Relaxed structures: I4/mmm Cs2HgO2(001) on Pmc21 AlGaN2(010) [wurtzite (10-10)]

5 cells of Cs2HgO2(001) on 6 of AlGaN2(010), with [1-10] along [100]; the film is strained by +1.9% and −0.9% in the plane and −0.2% along its normal. The learned potential PET-MAD placed the film on the substrate, for up to three pairs of terminations. DFT then relaxed up to 6 Å on each side of the interface, with the rest of the substrate held and the rest of the film rigid, and the same atoms of each slab alone.

The interface (48 Al, 30 Cs, 48 Ga, 15 Hg, 96 N and 30 O atoms), relaxed in r2SCAN+rVV10:
267
Lattice="-6.2829 0 0 -3.1415 -15.2632 0 0 0 56" pbc="T T F"
N -6.283 -13.299 6.819
N -3.141 -13.299 6.819
N -6.283 -8.211 6.819
N -3.141 -8.211 6.819
N -6.283 -3.123 6.819
N -3.141 -3.123 6.819
Ga -6.283 -15.093 7.032
Ga -3.142 -15.093 7.032
Ga -6.283 -10.006 7.032
Ga -3.142 -10.006 7.032
Ga -6.283 -4.918 7.032
Ga -3.142 -4.918 7.032
Al -7.853 -12.732 7.581
Al -4.711 -12.732 7.581
Al -7.853 -7.644 7.581
Al -4.711 -7.644 7.581
Al -4.711 -2.557 7.581
Al -1.57 -2.557 7.581
N -7.853 -10.841 7.687
N -4.712 -10.841 7.687
N -4.712 -5.753 7.687
N -1.57 -5.753 7.687
N -4.712 -0.666 7.687
N -1.57 -0.666 7.687
N -7.854 -13.368 9.423
N -4.713 -13.368 9.423
N -7.854 -8.281 9.423
N -4.713 -8.281 9.423
N -4.713 -3.193 9.423
N -1.571 -3.193 9.423
Al -7.854 -15.251 9.507
Al -4.712 -15.251 9.507
Al -7.854 -10.164 9.507
Al -4.712 -10.164 9.507
Al -4.712 -5.076 9.507
Al -1.571 -5.076 9.507
N -6.283 -10.764 10.332
N -3.142 -10.764 10.332
N -6.283 -5.677 10.332
N -3.142 -5.677 10.332
N -6.283 -0.589 10.332
N -3.142 -0.589 10.332
Ga -6.283 -12.733 10.35
Ga -3.142 -12.733 10.35
Ga -6.283 -7.645 10.35
Ga -3.142 -7.645 10.35
Ga -6.283 -2.558 10.35
Ga -3.142 -2.558 10.35
Ga -6.283 -15.261 12.19
Ga -3.142 -15.261 12.19
N -6.283 -13.3 12.219
N -3.142 -13.3 12.219
Ga -6.283 -10.173 12.19
Ga -3.142 -10.173 12.19
N -6.283 -8.212 12.219
N -3.142 -8.212 12.219
Ga -6.283 -5.086 12.19
Ga -3.142 -5.086 12.19
N -6.283 -3.124 12.219
N -3.142 -3.124 12.219
Al -7.854 -12.719 13.091
Al -4.712 -12.719 13.091
N -7.854 -10.831 13.128
N -4.712 -10.831 13.128
Al -4.712 -7.631 13.091
Al -1.571 -7.631 13.091
N -4.712 -5.743 13.128
N -1.571 -5.743 13.128
Al -4.712 -2.544 13.091
Al -1.571 -2.544 13.091
N -4.712 -0.655 13.128
N -1.571 -0.655 13.128
N -7.854 -13.374 14.856
N -4.712 -13.374 14.856
Al -7.854 -10.175 14.893
Al -4.712 -10.175 14.893
N -7.854 -8.287 14.856
N -4.712 -8.287 14.856
Al -4.712 -5.088 14.893
Al -1.571 -5.088 14.893
N -4.712 -3.199 14.856
N -1.571 -3.199 14.856
Al -4.712 0 14.893
Al -1.571 0 14.893
Ga -6.283 -12.717 15.795
Ga -3.142 -12.717 15.795
N -6.283 -10.756 15.766
N -3.142 -10.756 15.766
Ga -6.283 -7.629 15.795
Ga -3.142 -7.629 15.795
N -6.283 -5.668 15.766
N -3.142 -5.668 15.766
Ga -6.283 -2.542 15.795
Ga -3.142 -2.542 15.795
N -6.283 -0.58 15.766
N -3.142 -0.58 15.766
Ga -6.283 -15.261 17.625
Ga -3.142 -15.261 17.625
Ga -6.283 -10.173 17.625
Ga -3.142 -10.173 17.625
Ga -6.283 -5.086 17.625
Ga -3.142 -5.086 17.625
N -6.283 -13.3 17.654
N -3.142 -13.3 17.654
N -6.283 -8.212 17.654
N -3.142 -8.212 17.654
N -6.283 -3.124 17.654
N -3.142 -3.124 17.654
Al -7.854 -12.719 18.526
Al -4.712 -12.719 18.526
Al -4.712 -7.631 18.526
Al -1.571 -7.631 18.526
Al -4.712 -2.544 18.526
Al -1.571 -2.544 18.526
N -7.854 -10.831 18.564
N -4.712 -10.831 18.564
N -4.712 -5.743 18.564
N -1.571 -5.743 18.564
N -4.712 -0.655 18.564
N -1.571 -0.655 18.564
N -7.854 -13.374 20.291
N -4.712 -13.374 20.291
Al -7.854 -10.175 20.329
Al -4.712 -10.175 20.329
N -7.854 -8.287 20.291
N -4.712 -8.287 20.291
Al -4.712 -5.088 20.329
Al -1.571 -5.088 20.329
N -4.712 -3.199 20.291
N -1.571 -3.199 20.291
Al -4.712 0 20.329
Al -1.571 0 20.329
Ga -6.283 -12.717 21.23
Ga -3.142 -12.717 21.23
N -6.283 -10.756 21.201
N -3.142 -10.756 21.201
Ga -6.283 -7.629 21.23
Ga -3.142 -7.629 21.23
N -6.283 -5.668 21.201
N -3.142 -5.668 21.201
Ga -6.283 -2.542 21.23
Ga -3.142 -2.542 21.23
N -6.283 -0.58 21.201
N -3.142 -0.58 21.201
N -6.279 -13.305 23.091
N -3.146 -13.305 23.09
Ga -6.278 -10.185 23.071
Ga -3.147 -10.185 23.071
N -6.281 -8.217 23.091
N -3.144 -8.217 23.091
Ga -6.281 -5.098 23.073
Ga -3.144 -5.097 23.073
N -6.284 -3.13 23.091
N -3.141 -3.13 23.091
Ga -3.139 -0.009 23.072
Ga -0.003 -0.009 23.072
Al -7.854 -12.707 23.918
Al -4.712 -12.704 23.936
Al -4.712 -7.618 23.934
Al -1.571 -7.619 23.92
Al -4.713 -2.531 23.925
Al -1.571 -2.529 23.929
N -7.854 -10.824 23.983
N -4.713 -10.819 24.006
N -4.713 -5.733 24.004
N -1.571 -5.735 23.994
N -4.713 -0.648 23.99
N -1.571 -0.645 24.003
N -7.855 -13.392 25.726
N -7.855 -8.306 25.732
N -4.713 -3.213 25.741
N -4.712 -13.387 25.762
Al -7.854 -10.2 25.816
N -4.712 -8.299 25.759
Al -1.571 -5.112 25.836
N -1.571 -3.216 25.751
Al -4.713 -0.017 25.829
Al -4.713 -10.195 25.867
Al -4.713 -5.105 25.857
Al -1.571 -0.02 25.858
Ga -6.299 -12.568 26.423
Ga -3.126 -12.569 26.428
Ga -6.296 -7.48 26.421
Ga -3.129 -7.479 26.425
Ga -6.281 -2.39 26.423
Ga -3.145 -2.388 26.423
N -6.295 -10.768 26.598
N -3.131 -10.768 26.599
N -6.287 -5.679 26.609
N -3.139 -5.678 26.61
N -6.275 -0.589 26.602
N -3.151 -0.588 26.602
Cs -7.883 -10.149 29.607
Cs -1.601 -4.149 29.566
Cs -4.746 -13.232 29.718
Cs -4.743 -6.976 29.738
Cs -4.74 -0.901 29.686
O -7.878 -13.161 29.966
O -1.598 -7.086 30.032
O -4.731 -10.134 30.144
O -4.742 -3.991 30.051
O -1.596 -1.014 30.134
Hg -7.894 -13.154 31.946
Hg -1.61 -7.111 32.004
Hg -4.753 -3.972 32.018
Hg -4.75 -10.122 32.098
Hg -1.609 -1.02 32.09
O -7.907 -13.174 33.91
O -1.621 -7.093 33.968
O -4.763 -4.004 33.984
O -4.767 -10.123 34.068
O -1.622 -0.987 34.059
Cs -4.759 -13.182 34.404
Cs -7.9 -10.129 34.404
Cs -4.759 -7.077 34.404
Cs -1.617 -4.024 34.404
Cs -4.759 -0.971 34.404
Cs -7.901 -13.182 36.897
Cs -4.759 -10.129 36.897
Cs -1.618 -7.077 36.897
Cs -4.759 -4.024 36.897
Cs -1.618 -0.971 36.897
O -4.759 -13.182 37.305
O -7.901 -10.13 37.305
O -4.759 -7.077 37.305
O -1.618 -4.024 37.305
O -4.759 -0.972 37.305
Hg -4.76 -13.183 39.289
Hg -7.901 -10.13 39.289
Hg -4.76 -7.077 39.289
Hg -1.618 -4.025 39.289
Hg -4.76 -0.972 39.289
O -4.76 -13.183 41.272
O -7.901 -10.13 41.272
O -4.76 -7.077 41.272
O -1.618 -4.025 41.272
O -4.76 -0.972 41.272
Cs -7.9 -13.182 41.681
Cs -4.759 -10.129 41.681
Cs -1.617 -7.077 41.681
Cs -4.759 -4.024 41.681
Cs -1.617 -0.971 41.681
Cs -4.759 -13.182 44.173
Cs -7.901 -10.129 44.173
Cs -4.759 -7.077 44.173
Cs -1.618 -4.024 44.173
Cs -4.759 -0.971 44.173
O -7.901 -13.182 44.582
O -4.759 -10.13 44.582
O -1.618 -7.077 44.582
O -4.759 -4.024 44.582
O -1.618 -0.972 44.582
Hg -7.899 -13.18 46.549
Hg -4.758 -10.127 46.549
Hg -1.616 -7.074 46.549
Hg -4.758 -4.022 46.549
Hg -1.616 -0.969 46.549
O -7.895 -13.177 48.513
O -4.754 -10.124 48.513
O -1.612 -7.072 48.513
O -4.754 -4.019 48.513
O -1.612 -0.966 48.513
Cs -4.756 -13.178 49.06
Cs -7.898 -10.126 49.06
Cs -4.756 -7.073 49.06
Cs -1.615 -4.02 49.06
Cs -4.756 -0.968 49.06

The strained slab of I4/mmm Cs2HgO2(001) alone (30 Cs, 15 Hg and 30 O atoms), relaxed in r2SCAN+rVV10:
75
Lattice="-6.2829 0 0 -3.1415 -15.2632 0 0 0 33.6" pbc="T T F"
Cs -4.757 -13.177 7.112
Cs -7.895 -10.122 7.113
Cs -4.756 -7.069 7.113
Cs -1.618 -4.019 7.107
Cs -4.757 -0.964 7.115
O -7.897 -13.172 7.583
O -4.76 -10.12 7.582
O -1.617 -7.065 7.582
O -4.753 -4.016 7.581
O -1.616 -0.963 7.582
Hg -7.901 -13.179 9.548
Hg -4.761 -10.126 9.548
Hg -1.62 -7.073 9.547
Hg -4.759 -4.021 9.547
Hg -1.619 -0.969 9.547
O -7.905 -13.185 11.515
O -4.763 -10.132 11.514
O -1.624 -7.08 11.514
O -4.765 -4.026 11.513
O -1.621 -0.974 11.514
Cs -4.76 -13.184 11.931
Cs -7.901 -10.132 11.931
Cs -4.76 -7.079 11.931
Cs -1.618 -4.026 11.931
Cs -4.76 -0.974 11.931
Cs -7.901 -13.184 14.424
Cs -4.76 -10.132 14.424
Cs -1.618 -7.079 14.424
Cs -4.76 -4.026 14.424
Cs -1.618 -0.974 14.424
O -4.76 -13.184 14.832
O -7.901 -10.132 14.832
O -4.76 -7.079 14.832
O -1.618 -4.027 14.832
O -4.76 -0.974 14.832
Hg -4.76 -13.185 16.816
Hg -7.902 -10.132 16.816
Hg -4.76 -7.08 16.816
Hg -1.619 -4.027 16.816
Hg -4.76 -0.974 16.816
O -4.76 -13.185 18.799
O -7.902 -10.132 18.799
O -4.76 -7.08 18.799
O -1.619 -4.027 18.799
O -4.76 -0.975 18.799
Cs -7.901 -13.184 19.208
Cs -4.76 -10.132 19.208
Cs -1.618 -7.079 19.208
Cs -4.76 -4.026 19.208
Cs -1.618 -0.974 19.208
Cs -4.76 -13.184 21.7
Cs -7.901 -10.132 21.7
Cs -4.76 -7.079 21.7
Cs -1.618 -4.026 21.7
Cs -4.76 -0.974 21.7
O -7.901 -13.184 22.109
O -4.76 -10.132 22.109
O -1.618 -7.079 22.109
O -4.76 -4.027 22.109
O -1.618 -0.974 22.109
Hg -7.9 -13.182 24.076
Hg -4.758 -10.129 24.076
Hg -1.617 -7.077 24.076
Hg -4.758 -4.024 24.076
Hg -1.617 -0.971 24.076
O -7.896 -13.179 26.04
O -4.754 -10.126 26.04
O -1.613 -7.074 26.04
O -4.754 -4.021 26.04
O -1.613 -0.969 26.04
Cs -4.757 -13.181 26.587
Cs -7.898 -10.128 26.587
Cs -4.757 -7.075 26.587
Cs -1.615 -4.022 26.587
Cs -4.757 -0.97 26.587
